Relaxed structures: In0.375Ga0.625As0.9375Sb0.0625/Al0.5Ga0.5As on GaAs(001)

Each layer is strained to the substrate's lattice, and an alloy is one quasirandom cell.

A superlattice of the two layers (Al12As47Ga27In9Sb), relaxed in r2SCAN:
96
Lattice="7.9917 0 0 0 7.9917 0 0 0 35.0785" pbc="T T T"
In 0.016 4.004 0.827
Ga 3.993 4.003 0.795
In 4.002 7.985 0.849
In 0.005 7.985 0.851
As 5.89 4.004 2.317
As 2.115 4.006 2.359
As 2.005 7.974 2.496
As 5.998 7.977 2.493
Ga 2.043 2.032 3.81
Ga 5.965 2.054 3.782
Ga 5.962 5.928 3.827
Ga 2.043 5.95 3.864
As 7.986 2.118 5.142
As 7.982 5.86 5.212
As 4.019 2.02 5.255
As 4.021 5.969 5.327
Ga 4.07 0.033 6.67
In 7.907 0.022 6.658
Ga 0 3.952 6.736
Ga 3.998 3.958 6.751
As 1.997 3.906 8.163
As 5.994 3.917 8.16
Sb 2.09 0.061 8.293
As 5.886 0.098 8.269
Ga 5.949 2.05 9.735
Ga 2.025 2.119 9.824
In 5.948 5.967 9.754
In 2.036 5.847 9.873
As 7.963 2.038 11.142
As 4.01 2.139 11.277
As 7.955 5.992 11.362
As 4.03 5.869 11.497
In -0.001 0.08 12.867
In 3.992 0.064 12.871
Ga 4.02 3.946 12.949
In 7.959 3.95 12.909
As 2.075 3.964 14.436
As 1.995 0.028 14.515
As 5.992 0.029 14.518
As 5.908 3.961 14.487
Ga 2.011 2.016 15.914
Ga 5.979 2.002 15.935
Ga 2.011 5.973 15.857
Ga 5.978 5.985 15.874
As 0.003 2.011 17.321
As 0.003 5.978 17.278
As 3.99 5.995 17.308
As 3.99 1.999 17.35
Ga 0.001 4.005 18.732
Ga 3.994 4.007 18.741
Al 0.005 7.98 18.707
Ga 3.992 7.983 18.741
As 6.004 7.988 20.142
As 1.996 4.001 20.158
As 5.995 3.999 20.154
As 1.988 7.985 20.151
Al 1.997 1.997 21.564
Al 5.995 1.996 21.566
Al 1.997 5.994 21.572
Ga 5.994 5.994 21.571
As 0.001 1.997 22.985
As 3.996 1.995 22.984
As 0.002 5.996 22.992
As 3.995 5.997 22.991
Al 0 0.001 24.407
Al 3.998 0.001 24.411
Al 0 3.996 24.401
Ga 3.999 3.997 24.411
As 1.998 0.002 25.823
As 5.997 0.001 25.823
As 1.994 3.994 25.826
As 6 3.995 25.826
Al 1.996 1.996 27.244
Ga 5.996 1.997 27.248
Ga 1.997 5.994 27.244
Ga 5.997 5.994 27.244
As 0.002 1.989 28.669
As 3.996 1.997 28.653
As 0.001 6.003 28.67
As 3.998 5.995 28.655
Al 0 0.001 30.106
Ga 4.001 0 30.072
Ga 0 3.997 30.072
Ga 4.001 3.996 30.065
As 2.019 0.003 31.508
As 5.977 0.004 31.515
As 2.005 3.993 31.484
As 5.992 3.989 31.487
Al 2.021 2.009 32.918
Al 5.976 2.009 32.93
Al 2.022 5.982 32.903
Ga 5.976 5.978 32.914
As 0.007 1.991 34.279
As 0.01 6.001 34.266
As 3.994 2.078 34.369
As 3.992 5.915 34.356
